Relaxed structures from a DFT study of the gas-phase ligand exchange GeCl4 + AlH(CH3)2 → GeHCl3 + Al(CH3)2Cl

They can include metastable forms and fragments. Learned potentials proposed many of the starting structures.

The products' complex (1 Al, 2 C, 4 Cl, 1 Ge and 7 H atoms, singlet), relaxed in ωB97X-D3(BJ):
15
pbc="F F F"
Cl 1.358 -1.084 0.041
Ge 2.387 0.102 1.548
Cl 3.97 -1.175 2.15
Cl 1.078 0.326 3.18
Cl 0.22 2.185 0.136
Al -0.689 0.352 -0.537
C -1.967 -0.428 0.7
H -2.165 -1.488 0.468
H -2.933 0.103 0.647
H -1.619 -0.367 1.743
C -0.641 0.063 -2.457
H -0.793 -0.998 -2.718
H -1.441 0.636 -2.957
H 0.315 0.388 -2.898
H 2.92 1.385 0.952
